Relaxed crystal structures

Bi7TaO16 (P-1), relaxed in r2SCAN:
{"group": "P-1", "cell": {"a": 12.348, "b": 5.098, "c": 5.624, "alpha": 90.34, "beta": 105.93, "gamma": 89.3}, "sites": [["Ta", "1a", 0, 0, 0], ["Bi", "1f", 0.5, 0, 0.5], ["Bi", "1e", 0.5, 0.5, 0], ["Bi", "1g", 0, 0.5, 0.5], ["Bi", "2i", 0.7532, 1.0224, 0.2357], ["Bi", "2i", 0.2503, 0.5236, 0.2627], ["O", "2i", 0.9349, 0.7919, 0.6903], ["O", "2i", 0.5701, 0.8069, 0.8382], ["O", "2i", 0.428, 0.3118, 0.6599], ["O", "2i", 0.0594, 0.2691, 0.8179], ["O", "2i", 0.8515, 0.1723, 0.9604], ["O", "2i", 0.6588, 0.1585, 0.52], ["O", "2i", 0.3446, 0.6721, 0.9874], ["O", "2i", 0.1606, 0.6561, 0.55]]}

ThPo7O16 (Fm-3m), relaxed in r2SCAN:
{"group": "Fm-3m", "cell": {"a": 10.941}, "sites": [["Th", "4a", 0, 0, 0], ["Po", "4b", 0.5, 0.5, 0.5], ["Po", "24d", 0, 0.25, 0.25], ["O", "32f", 0.1269, 0.1269, 0.1269], ["O", "32f", 0.3754, 0.3754, 0.3754]]}

HfPo7O16 (C2/c), relaxed in r2SCAN:
{"group": "I2/a", "cell": {"a": 11.194, "b": 11.192, "c": 11.197, "beta": 90.45}, "sites": [["Hf", "4a", 0, 0, 0], ["Po", "4b", 0, 0.5, 0], ["Po", "8f", 0.2334, -0.0005, 0.2476], ["Po", "8f", 0.0037, 0.2485, 0.2332], ["Po", "4e", 0.25, 0.2298, 0], ["Po", "4e", 0.25, 0.7369, 0], ["O", "8f", 0.414, 0.1257, 0.3717], ["O", "8f", 0.3726, 0.4193, 0.1278], ["O", "8f", 0.1235, 0.3817, 0.4282], ["O", "8f", 0.0685, 0.8761, 0.8795], ["O", "8f", 0.1208, 0.5736, 0.6224], ["O", "8f", 0.3734, 0.6304, 0.9171], ["O", "8f", 0.1731, 0.1672, 0.1692], ["O", "8f", 0.3395, 0.8336, 0.6638]]}

GePo7O16 (C2/c), relaxed in r2SCAN:
{"group": "I2/a", "cell": {"a": 11.009, "b": 11.037, "c": 11.077, "beta": 91.52}, "sites": [["Ge", "4a", 0, 0, 0], ["Po", "4b", 0, 0.5, 0], ["Po", "8f", 0.235, -0.0045, 0.2448], ["Po", "8f", 0.0076, 0.2448, 0.2336], ["Po", "4e", 0.25, 0.2214, 0], ["Po", "4e", 0.25, 0.7471, 0], ["O", "8f", 0.4098, 0.1228, 0.3661], ["O", "8f", 0.3687, 0.4235, 0.1272], ["O", "8f", 0.1207, 0.3972, 0.4321], ["O", "8f", 0.0605, 0.8777, 0.893], ["O", "8f", 0.1091, 0.571, 0.6185], ["O", "8f", 0.3742, 0.6362, 0.9177], ["O", "8f", 0.1834, 0.167, 0.1728], ["O", "8f", 0.3403, 0.8245, 0.6681]]}

PtPo7O16 (C2/c), relaxed in r2SCAN:
{"group": "I2/a", "cell": {"a": 11.052, "b": 11.059, "c": 11.08, "beta": 90.79}, "sites": [["Pt", "4a", 0, 0, 0], ["Po", "4b", 0, 0.5, 0], ["Po", "8f", 0.2366, -0.0003, 0.2455], ["Po", "8f", 0.0013, 0.2485, 0.2363], ["Po", "4e", 0.25, 0.2265, 0], ["Po", "4e", 0.25, 0.7463, 0], ["O", "8f", 0.4127, 0.121, 0.3638], ["O", "8f", 0.3653, 0.4192, 0.1229], ["O", "8f", 0.1237, 0.3913, 0.4231], ["O", "8f", 0.0727, 0.8742, 0.8901], ["O", "8f", 0.1104, 0.5782, 0.6247], ["O", "8f", 0.3755, 0.6354, 0.9169], ["O", "8f", 0.1744, 0.1655, 0.1684], ["O", "8f", 0.3378, 0.8283, 0.6674]]}

PtPo7O16 (C2), relaxed in r2SCAN:
{"group": "I2", "cell": {"a": 11.035, "b": 11.038, "c": 11.063, "beta": 90.48}, "sites": [["Pt", "4c", 0.75, 0.0005, 0.0011], ["Po", "4c", 0.7473, 0.4974, 0.0018], ["Po", "4c", 0.9859, -0.0003, 0.2476], ["Po", "4c", 0.512, -0.0028, 0.7569], ["Po", "4c", 0.7553, 0.2508, 0.2364], ["Po", "4c", 0.7555, 0.7517, 0.7627], ["Po", "2a", 0, 0.2267, 0], ["Po", "2b", 0.5, 0.7709, 0], ["Po", "2a", 0, 0.747, 0], ["Po", "2b", 0.5, 0.255, 0], ["O", "4c", 0.1734, 0.1195, 0.368], ["O", "4c", 0.3497, 0.8801, 0.6425], ["O", "4c", 0.1201, 0.4252, 0.1233], ["O", "4c", 0.3899, 0.5913, 0.8792], ["O", "4c", 0.8745, 0.3917, 0.4228], ["O", "4c", 0.6264, 0.6097, 0.5772], ["O", "4c", 0.8242, 0.8749, 0.8913], ["O", "4c", 0.6767, 0.1277, 0.1106], ["O", "4c", 0.8603, 0.5773, 0.6233], ["O", "4c", 0.6402, 0.4208, 0.3727], ["O", "4c", 0.1293, 0.6325, 0.927], ["O", "4c", 0.3787, 0.3625, 0.0963], ["O", "4c", 0.9223, 0.1631, 0.1664], ["O", "4c", 0.5761, 0.8313, 0.8301], ["O", "4c", 0.1022, 0.8419, 0.6537], ["O", "4c", 0.4256, 0.1817, 0.3227]]}

PtPo7O16 (C2), relaxed in PBEsol:
{"group": "I2", "cell": {"a": 10.901, "b": 10.911, "c": 10.927, "beta": 89.83}, "sites": [["Pt", "4c", 0.7508, 0.0014, 0.0019], ["Po", "4c", 0.7437, 0.4949, 0.0048], ["Po", "4c", 0.9972, 0.0044, 0.245], ["Po", "4c", 0.5042, -0.0049, 0.7575], ["Po", "4c", 0.7517, 0.2534, 0.2468], ["Po", "4c", 0.7576, 0.75, 0.754], ["Po", "2a", 0, 0.2401, 0], ["Po", "2b", 0.5, 0.7612, 0], ["Po", "2a", 0, 0.7546, 0], ["Po", "2b", 0.5, 0.2465, 0], ["O", "4c", 0.1695, 0.112, 0.3616], ["O", "4c", 0.3527, 0.8846, 0.6466], ["O", "4c", 0.1155, 0.4185, 0.1166], ["O", "4c", 0.3949, 0.5995, 0.8826], ["O", "4c", 0.8689, 0.3866, 0.4181], ["O", "4c", 0.6302, 0.6165, 0.5807], ["O", "4c", 0.8307, 0.8814, 0.8861], ["O", "4c", 0.67, 0.1225, 0.1176], ["O", "4c", 0.864, 0.5814, 0.6174], ["O", "4c", 0.6343, 0.4182, 0.3773], ["O", "4c", 0.1369, 0.6381, 0.9236], ["O", "4c", 0.3764, 0.359, 0.1032], ["O", "4c", 0.9202, 0.1657, 0.1659], ["O", "4c", 0.5788, 0.8305, 0.8307], ["O", "4c", 0.1053, 0.8477, 0.6491], ["O", "4c", 0.4289, 0.1817, 0.3212]]}

PdPo7O16 (C2), relaxed in r2SCAN:
{"group": "I2", "cell": {"a": 11.017, "b": 11.026, "c": 11.051, "beta": 90.42}, "sites": [["Pd", "4c", 0.7499, 0.0005, 0.001], ["Po", "4c", 0.7473, 0.4974, 0.0018], ["Po", "4c", 0.9866, -0.0003, 0.247], ["Po", "4c", 0.511, -0.003, 0.7576], ["Po", "4c", 0.7553, 0.2506, 0.2371], ["Po", "4c", 0.755, 0.7519, 0.7621], ["Po", "2a", 0, 0.2272, 0], ["Po", "2b", 0.5, 0.7703, 0], ["Po", "2a", 0, 0.7479, 0], ["Po", "2b", 0.5, 0.2541, 0], ["O", "4c", 0.173, 0.1195, 0.3681], ["O", "4c", 0.3497, 0.8805, 0.643], ["O", "4c", 0.1196, 0.4256, 0.1235], ["O", "4c", 0.3899, 0.5909, 0.879], ["O", "4c", 0.8742, 0.3911, 0.4236], ["O", "4c", 0.6269, 0.6106, 0.5766], ["O", "4c", 0.8228, 0.8755, 0.89], ["O", "4c", 0.6776, 0.1271, 0.1121], ["O", "4c", 0.8617, 0.5764, 0.6221], ["O", "4c", 0.6385, 0.4213, 0.3737], ["O", "4c", 0.1296, 0.6333, 0.927], ["O", "4c", 0.3781, 0.3617, 0.096], ["O", "4c", 0.9228, 0.1636, 0.1669], ["O", "4c", 0.5749, 0.8305, 0.8293], ["O", "4c", 0.102, 0.8415, 0.6538], ["O", "4c", 0.4255, 0.1823, 0.3224]]}

MnPo7O16 (C2), relaxed in r2SCAN:
{"group": "I2", "cell": {"a": 10.983, "b": 11, "c": 11.047, "beta": 91.11}, "sites": [["Mn", "4c", 0.7493, 0.0007, 0.0009], ["Po", "4c", 0.7481, 0.4982, 0.0014], ["Po", "4c", 0.9856, -0.0041, 0.2458], ["Po", "4c", 0.5124, 0.0017, 0.7579], ["Po", "4c", 0.7601, 0.2468, 0.2355], ["Po", "4c", 0.7477, 0.7558, 0.7649], ["Po", "2a", 0, 0.2233, 0], ["Po", "2b", 0.5, 0.7751, 0], ["Po", "2a", 0, 0.749, 0], ["Po", "2b", 0.5, 0.2529, 0], ["O", "4c", 0.1678, 0.1219, 0.3689], ["O", "4c", 0.3487, 0.8799, 0.6404], ["O", "4c", 0.1213, 0.4281, 0.1276], ["O", "4c", 0.3866, 0.5845, 0.8758], ["O", "4c", 0.8706, 0.3952, 0.4312], ["O", "4c", 0.6306, 0.6061, 0.5678], ["O", "4c", 0.8112, 0.8799, 0.892], ["O", "4c", 0.6892, 0.1222, 0.1104], ["O", "4c", 0.8615, 0.5702, 0.6157], ["O", "4c", 0.6396, 0.4282, 0.3802], ["O", "4c", 0.1277, 0.6353, 0.9247], ["O", "4c", 0.3776, 0.3613, 0.0915], ["O", "4c", 0.9327, 0.1667, 0.1723], ["O", "4c", 0.5673, 0.8304, 0.8262], ["O", "4c", 0.0999, 0.8341, 0.6587], ["O", "4c", 0.4194, 0.1833, 0.3247]]}

PdPo7O16 (P1), relaxed in r2SCAN:
{"group": "P1", "cell": {"a": 10.778, "b": 5.498, "c": 5.734, "alpha": 89.51, "beta": 92.08, "gamma": 90.4}, "sites": [["Pd", "1a", 0.1298, 0.9785, 0.3579], ["Po", "1a", 0.3606, 1.0215, 0.8392], ["Po", "1a", 0.874, 0.492, 0.1669], ["Po", "1a", 0.632, 0.5227, 0.657], ["Po", "1a", 0.8741, 1.0201, 0.6491], ["Po", "1a", 0.638, -0.0167, 0.151], ["Po", "1a", 0.1371, 0.5102, 0.8453], ["Po", "1a", 0.3552, 0.4756, 0.3299], ["O", "1a", 0.0616, 0.6867, 0.15], ["O", "1a", 0.4544, 0.338, 0.6509], ["O", "1a", 0.9594, 0.1281, 0.3326], ["O", "1a", 0.548, 0.8752, 0.8266], ["O", "1a", 0.9535, 0.3822, 0.8496], ["O", "1a", 0.5385, 0.6346, 0.339], ["O", "1a", 0.0517, 0.816, 0.6281], ["O", "1a", 0.46, 0.1673, 0.1366], ["O", "1a", 0.2002, 0.1834, 0.0749], ["O", "1a", 0.2894, 0.8084, 0.4789], ["O", "1a", 0.7799, 0.7473, 0.4635], ["O", "1a", 0.7259, 0.27, 0.9762], ["O", "1a", 0.7833, 0.7636, 0.9651], ["O", "1a", 0.7277, 0.246, 0.4681], ["O", "1a", 0.1904, 0.2534, 0.5554], ["O", "1a", 0.3199, 0.6755, -0.0021]]}

PdPo7O16 (P-1), relaxed in r2SCAN:
{"group": "P-1", "cell": {"a": 5.502, "b": 11.229, "c": 11.407, "alpha": 90.37, "beta": 94.52, "gamma": 88.7}, "sites": [["Pd", "2i", 0.2574, 0.0046, 0.0719], ["Po", "2i", 0.2641, 0.5075, 0.0938], ["Po", "2i", 0.2559, 0.0026, 0.5941], ["Po", "2i", 0.258, 0.5044, 0.5904], ["Po", "2i", 0.7692, 0.2466, 0.1504], ["Po", "2i", 0.7333, 0.7672, 0.146], ["Po", "2i", 0.7352, 0.2402, 0.6691], ["Po", "2i", 0.7086, 0.7655, 0.6654], ["O", "2i", 0.1215, 0.1388, 0.1827], ["O", "2i", 0.0738, 0.6696, 0.1804], ["O", "2i", 0.08, 0.1502, 0.7029], ["O", "2i", 0.0307, 0.6621, 0.7101], ["O", "2i", 0.9252, 0.4131, 0.0564], ["O", "2i", 0.9397, 0.9133, 0.0579], ["O", "2i", 0.9286, 0.4049, 0.5536], ["O", "2i", 0.928, 0.9103, 0.5601], ["O", "2i", 0.4656, 0.3524, 0.2226], ["O", "2i", 0.4161, 0.8844, 0.2119], ["O", "2i", 0.4182, 0.3465, 0.7311], ["O", "2i", 0.3666, 0.8579, 0.7204], ["O", "2i", 0.5629, 0.0991, 0.0377], ["O", "2i", 0.5636, 0.6133, 0.0234], ["O", "2i", 0.5744, 0.1184, 0.5232], ["O", "2i", 0.5728, 0.6102, 0.525]]}
